Relaxed structures: I-42m Cu2CdSnS4(103) on C2/m Ca3V2O8(201)

1 cell of Cu2CdSnS4(103) on 1 of Ca3V2O8(201), with [010] along [010]; the film is strained by +1.5% and −1.4% in the plane and +0.3% along its normal. The learned potential PET-MAD placed the film on the substrate, for up to three pairs of terminations. DFT then relaxed up to 6 Å on each side of the interface, with the rest of the substrate held and the rest of the film rigid, and the same atoms of each slab alone.

The interface (21 Ca, 8 Cd, 16 Cu, 56 O, 32 S, 8 Sn and 14 V atoms), relaxed in r2SCAN+rVV10:
155
Lattice="5.4834 0 0 -2.7417 10.0937 0 0 0 60.48" pbc="T T F"
O 1.938 3.285 7.749
O 1.134 0.061 8.178
O 3.904 0.78 8.279
O 2.219 5.933 8.513
Ca 0.168 2.145 8.904
V 2.56 4.272 8.912
O 0.281 8.317 8.993
Ca 2.629 8.289 8.955
V -0.102 10.031 8.954
O 4.274 4.084 9.242
Ca 0.003 6.089 9.267
O 1.583 3.779 10.278
O 2.356 0.517 10.554
O -1.614 6.991 10.725
O 2.31 9.325 10.883
O 1.096 6.499 11.233
O -0.313 2.043 11.322
Ca 2.721 2.329 11.941
V 2.694 6.455 11.877
Ca -0.031 8.606 11.933
V 5.311 0.447 12.01
Ca -0.019 4.305 12.03
O 3.056 4.853 12.376
O 1.201 0.186 13.004
O 3.946 0.304 13.012
O 2.742 7.476 13.214
O 0 5.777 13.67
O 1.403 2.967 13.921
O 4.081 2.967 13.921
O 0 8.457 14.42
Ca 2.742 0.707 14.869
V 0 2.7 14.869
Ca 2.742 4.768 14.926
V 0 6.837 14.984
Ca 2.742 8.829 14.983
O 0 1.079 15.433
O -1.403 6.57 15.932
O 1.403 6.57 15.932
O 0 3.76 16.183
O 2.742 2.061 16.639
O -1.403 9.345 16.89
O 1.403 9.345 16.89
O 2.742 4.742 17.389
Ca 2.742 7.085 17.839
V 0 9.078 17.838
Ca 0 1.053 17.895
V 2.742 3.122 17.953
Ca 0 5.114 17.952
O 0 7.457 18.402
O 1.339 2.854 18.901
O 4.144 2.854 18.901
O 2.742 0.044 19.152
O 2.742 8.439 19.608
O -1.339 5.63 19.859
O 1.339 5.63 19.859
O 0 1.026 20.358
Ca 0 3.37 20.808
V 2.742 5.362 20.807
Ca 2.742 1.399 20.921
Ca 0 7.431 20.865
V 2.742 9.5 20.922
O 2.742 3.742 21.371
O -1.339 9.232 21.87
O 1.339 9.232 21.87
O 2.742 6.423 22.121
O 0 4.724 22.577
O 4.061 1.785 22.949
O 1.376 1.893 22.956
O 0.109 7.431 23.386
Ca -0.107 9.81 23.745
Ca 2.751 3.693 23.841
V -0.014 1.57 23.915
V 0.002 5.78 23.875
Ca 2.635 7.663 23.978
O -2.532 10.02 24.464
O -1.503 5.576 24.658
O 1.402 5.434 24.768
O -0.055 2.654 25.194
O 3.222 0.715 25.67
O 1.413 7.847 26.094
O -1.442 8.049 26.199
O 2.619 3.498 26.371
Ca 2.842 5.836 26.583
V 2.841 1.849 26.893
Ca 2.545 9.944 26.852
V -0.028 7.503 26.972
O -0.213 5.829 27.23
Ca 0.242 3.447 27.382
O 1.368 1.423 27.601
O 4.158 1.777 27.953
O 0.168 8.325 28.477
S 2.343 5.626 29.284
S 2.848 9.588 29.905
Sn 1.405 7.722 29.968
S -0.023 3.205 30.502
Cu 4.388 1.231 30.593
Cd -1.361 5.257 31.049
S -0.119 7.367 31.751
Cu -1.463 9.237 31.846
S 2.662 0.963 31.992
Sn 1.34 2.96 32.505
S 2.66 4.916 33.123
Cu 1.383 6.783 33.399
S 2.699 8.642 33.638
Cd 4.042 0.626 34.104
S 0.023 2.644 34.549
Cu 4.069 4.422 34.864
S -0.103 6.303 35.081
Sn -1.417 8.285 35.621
S 2.634 0.174 36.166
Cu 1.322 2.06 36.382
S 2.729 3.863 36.653
Cd 1.321 5.919 37.145
S 2.727 7.98 37.631
Cu 1.327 9.79 37.905
S -0.103 1.577 38.122
Sn 4.067 3.559 38.662
S -0.107 5.542 39.207
Cu -1.419 7.427 39.423
S -0.013 9.23 39.694
Cd 1.321 1.192 40.185
S 2.727 3.254 40.672
Cu 1.327 5.064 40.946
S 2.639 6.944 41.163
Sn 1.325 8.926 41.703
S -0.107 0.816 42.248
Cu 4.064 2.701 42.464
S -0.013 4.504 42.735
Cd -1.421 6.56 43.226
S -0.015 8.622 43.712
Cu 1.327 0.337 43.987
S 2.639 2.218 44.204
Sn 1.325 4.2 44.744
S 2.634 6.183 45.289
Cu 1.323 8.068 45.505
S 2.729 9.871 45.776
Cd 4.063 1.834 46.267
S -0.015 3.896 46.753
Cu -1.415 5.705 47.028
S -0.103 7.586 47.245
Sn -1.425 9.557 47.778
S 2.642 1.431 48.32
Cu 1.293 3.29 48.564
S 2.714 5.093 48.793
Cd 1.347 7.158 49.297
S 2.668 9.282 49.756
Cu 3.856 0.907 50.224
S -0.172 2.789 50.266
Sn 4.07 4.83 50.818
Cu -1.071 9.235 51.118
S -0.306 6.981 51.282
Cd 1.701 2.266 51.857
Cu 1.266 5.818 52.125
S 3.062 0.317 52.256
S 2.73 4.437 52.811

The strained slab of I-42m Cu2CdSnS4(103) alone (8 Cd, 16 Cu, 32 S and 8 Sn atoms), relaxed in r2SCAN+rVV10:
64
Lattice="5.4834 0 0 -2.7417 10.0937 0 0 0 38.4" pbc="T T F"
S 2.641 5.75 7.338
S 2.788 9.754 8.111
Sn 1.849 7.627 8.427
S 0.101 3.142 8.822
Cu 4.436 1.253 9.178
Cd -1.286 5.167 9.223
S -0.045 7.377 9.874
Cu -1.553 9.166 9.997
S 2.632 0.893 10.392
Sn 1.381 2.953 10.845
S 2.744 4.902 11.367
Cu 1.37 6.74 11.584
S 2.752 8.578 11.911
Cd 4.14 0.58 12.409
S 0.066 2.624 12.875
Cu 4.134 4.401 13.141
S -0.038 6.282 13.358
Sn -1.352 8.264 13.898
S 2.7 0.153 14.443
Cu 1.388 2.038 14.659
S 2.794 3.841 14.93
Cd 1.386 5.897 15.422
S 2.792 7.959 15.908
Cu 1.392 9.768 16.182
S -0.038 1.556 16.399
Sn 4.132 3.537 16.939
S -0.042 5.521 17.484
Cu -1.354 7.406 17.7
S 0.053 9.209 17.971
Cd 1.386 1.171 18.462
S 2.792 3.233 18.948
Cu 1.392 5.042 19.223
S 2.704 6.923 19.44
Sn 1.39 8.905 19.98
S -0.042 0.794 20.525
Cu 4.129 2.68 20.741
S 0.052 4.483 21.012
Cd -1.355 6.539 21.503
S 0.05 8.6 21.989
Cu 1.392 0.316 22.264
S 2.704 2.197 22.481
Sn 1.39 4.179 23.021
S 2.7 6.162 23.566
Cu 1.388 8.047 23.782
S 2.794 9.85 24.053
Cd 4.128 1.812 24.544
S 0.05 3.874 25.03
Cu -1.35 5.684 25.305
S -0.038 7.564 25.522
Sn -1.359 9.536 26.055
S 2.707 1.41 26.597
Cu 1.358 3.269 26.841
S 2.78 5.071 27.07
Cd 1.413 7.136 27.574
S 2.733 9.26 28.034
Cu 3.921 0.885 28.501
S -0.107 2.768 28.543
Sn 4.136 4.808 29.095
Cu -1.006 9.213 29.395
S -0.241 6.96 29.559
Cd 1.767 2.245 30.134
Cu 1.331 5.797 30.402
S 3.127 0.296 30.534
S 2.795 4.416 31.088

The interface (21 Ca, 8 Cd, 16 Cu, 56 O, 32 S, 8 Sn and 14 V atoms), relaxed in r2SCAN+rVV10:
155
Lattice="5.4834 0 0 -2.7417 10.0937 0 0 0 60.48" pbc="T T F"
O 1.938 3.285 7.793
O 1.134 0.061 8.222
O 3.904 0.78 8.323
O 2.219 5.933 8.557
Ca 0.168 2.145 8.948
V 2.56 4.272 8.957
O 0.281 8.317 9.037
Ca 2.629 8.289 8.999
V -0.102 10.031 8.998
O 4.274 4.084 9.286
Ca 0.003 6.089 9.311
O 1.583 3.779 10.322
O 2.356 0.517 10.598
O -1.614 6.991 10.769
O 2.31 9.325 10.928
O 1.096 6.499 11.278
O -0.313 2.043 11.366
V 2.694 6.455 11.921
Ca 2.721 2.329 11.985
Ca -0.031 8.606 11.977
V 5.311 0.447 12.055
Ca -0.019 4.305 12.074
O 3.056 4.853 12.42
O 1.201 0.186 13.048
O 3.946 0.304 13.057
O 2.742 7.476 13.258
O 0 5.777 13.714
O 1.403 2.967 13.965
O 4.081 2.967 13.965
O 0 8.457 14.464
Ca 2.742 0.707 14.914
V 0 2.7 14.913
Ca 2.742 4.768 14.971
V 0 6.837 15.028
Ca 2.742 8.829 15.027
O 0 1.079 15.477
O -1.403 6.57 15.976
O 1.403 6.57 15.976
O 0 3.76 16.227
O 2.742 2.061 16.683
O -1.403 9.345 16.934
O 1.403 9.345 16.934
O 2.742 4.742 17.433
Ca 0 1.053 17.94
Ca 2.742 7.085 17.883
V 0 9.078 17.882
V 2.742 3.122 17.997
Ca 0 5.114 17.997
O 0 7.457 18.446
O 1.339 2.854 18.945
O 4.144 2.854 18.945
O 2.742 0.044 19.196
O 2.742 8.439 19.652
O -1.339 5.63 19.903
O 1.339 5.63 19.903
O 0 1.026 20.402
Ca 0 3.37 20.852
V 2.742 5.362 20.851
Ca 0 7.431 20.909
Ca 2.742 1.399 20.966
V 2.742 9.5 20.966
O 2.742 3.742 21.415
O -1.339 9.232 21.914
O 1.339 9.232 21.914
O 2.742 6.423 22.165
O 0 4.724 22.621
O 1.216 1.893 22.778
O 3.914 1.922 22.933
O 0.243 7.336 23.396
V -0.133 1.634 23.805
Ca -0.015 9.759 23.799
Ca 2.463 3.672 23.888
Ca 2.612 7.803 23.887
V -0.129 5.756 23.956
O 5.22 0.018 24.4
O 3.761 5.715 24.599
O 0.001 2.689 25.1
O 1.025 5.288 25.147
O 2.449 1.173 25.43
O -1.209 8.339 25.502
O 1.541 8.043 26.137
O 3.095 3.76 26.339
Ca 0.356 0.107 26.71
Ca 2.761 6.048 26.695
V -0.081 7.989 26.739
V 2.767 2.124 26.806
Ca -0.075 3.816 27.053
O -0.432 6.427 27.49
O 4.155 1.59 27.66
O 1.322 2.085 27.675
O -0.39 9.25 27.795
Cu 3.534 0.264 29.133
S 2.281 8.696 29.104
S 2.283 4.796 29.374
Cd 0.717 6.688 29.647
S 2.089 1.14 30.538
Cu 1.194 3.228 30.495
Sn -1.898 9.198 31.045
Cu 3.315 5.236 31.395
S -0.743 7.122 31.572
S -0.571 3.547 31.868
Cd 3.62 1.462 32.523
S 2.147 9.432 32.984
Cu 0.785 7.588 33.248
S 2.134 5.736 33.364
Sn 0.747 3.826 33.931
S 2.074 1.85 34.496
Cu -1.979 10.059 34.712
S -0.573 8.255 34.983
Cd 3.503 6.2 35.475
S -0.575 4.138 35.961
Cu 3.509 2.329 36.235
S 4.82 0.448 36.452
Sn 0.765 8.559 36.992
S 2.074 6.576 37.537
Cu 0.762 4.691 37.753
S 2.169 2.888 38.024
Cd 0.761 0.832 38.516
S -0.575 8.864 39.002
Cu 3.509 7.055 39.276
S -0.663 5.174 39.493
Sn 3.506 3.192 40.033
S 4.816 1.209 40.578
Cu 0.762 9.417 40.794
S 2.169 7.614 41.065
Cd 0.761 5.558 41.556
S 2.167 3.497 42.043
Cu 0.767 1.687 42.317
S -0.663 9.9 42.534
Sn -1.977 7.918 43.074
S -0.667 5.935 43.619
Cu 3.504 4.05 43.835
S -0.573 2.247 44.106
Cd 3.503 0.191 44.597
S 2.167 8.223 45.083
Cu 0.767 6.413 45.358
S 2.078 4.532 45.575
Sn 0.765 2.551 46.115
S 2.074 0.568 46.66
Cu -1.979 8.776 46.876
S -0.573 6.973 47.147
Cd 3.497 4.941 47.632
S -0.615 2.854 48.107
Cu 3.504 1.015 48.421
S 2.11 9.266 48.64
Sn 0.752 7.317 49.168
S 1.997 5.268 49.637
Cu 0.57 3.421 50.003
S 2.069 1.637 50.136
Cu 3.817 5.608 50.838
Cd -1.937 9.537 50.796
S -0.537 7.511 51.176
Sn 3.927 1.893 51.628
S -0.575 4.006 51.896
S 4.753 0.025 52.71

The strained slab of I-42m Cu2CdSnS4(103) alone (8 Cd, 16 Cu, 32 S and 8 Sn atoms), relaxed in r2SCAN+rVV10:
64
Lattice="5.4834 0 0 -2.7417 10.0937 0 0 0 38.4" pbc="T T F"
S 2.214 8.844 7.314
S 2.543 4.725 7.854
Cu 3.484 0.138 7.973
Cd 1.193 6.676 8.271
S 1.922 1.309 8.818
Cu 1.154 3.558 9.012
Sn -1.907 9.236 9.299
Cu 3.342 5.311 9.891
S -0.688 7.186 9.856
S -0.59 3.593 10.355
Cd 3.56 1.468 10.822
S 2.209 9.499 11.312
Cu 0.782 7.699 11.559
S 2.133 5.836 11.795
Sn 0.806 3.868 12.339
S 2.122 1.887 12.879
Cu 0.81 0.002 13.095
S -0.525 8.292 13.366
Cd 3.551 6.237 13.857
S -0.527 4.175 14.343
Cu 3.557 2.365 14.617
S 4.868 0.484 14.835
Sn 0.813 8.596 15.375
S 2.122 6.613 15.92
Cu 0.811 4.728 16.136
S 2.217 2.925 16.406
Cd 0.809 0.869 16.898
S -0.527 8.901 17.384
Cu -1.927 7.092 17.658
S -0.615 5.211 17.876
Sn 3.555 3.229 18.416
S 4.864 1.246 18.961
Cu 0.81 9.454 19.176
S 2.217 7.651 19.447
Cd 0.809 5.595 19.939
S 2.215 3.533 20.425
Cu 0.815 1.724 20.699
S -0.615 9.937 20.917
Sn -1.929 7.955 21.456
S -0.619 5.972 22.002
Cu 3.552 4.087 22.217
S -0.525 2.284 22.488
Cd 3.551 0.228 22.98
S 2.215 8.259 23.466
Cu 0.815 6.45 23.74
S 2.127 4.569 23.957
Sn 0.813 2.588 24.497
S 2.122 0.604 25.043
Cu -1.931 8.813 25.258
S -0.525 7.01 25.529
Cd 3.545 4.978 26.014
S -0.567 2.891 26.489
Cu 3.553 1.052 26.803
S 2.158 9.303 27.023
Sn 0.8 7.354 27.55
S 2.045 5.305 28.019
Cu 0.618 3.458 28.385
S 2.117 1.674 28.518
Cu 3.866 5.645 29.221
Cd -1.889 9.574 29.179
S -0.489 7.548 29.558
Sn 3.975 1.93 30.011
S -0.527 4.043 30.279
S 4.801 0.062 31.092
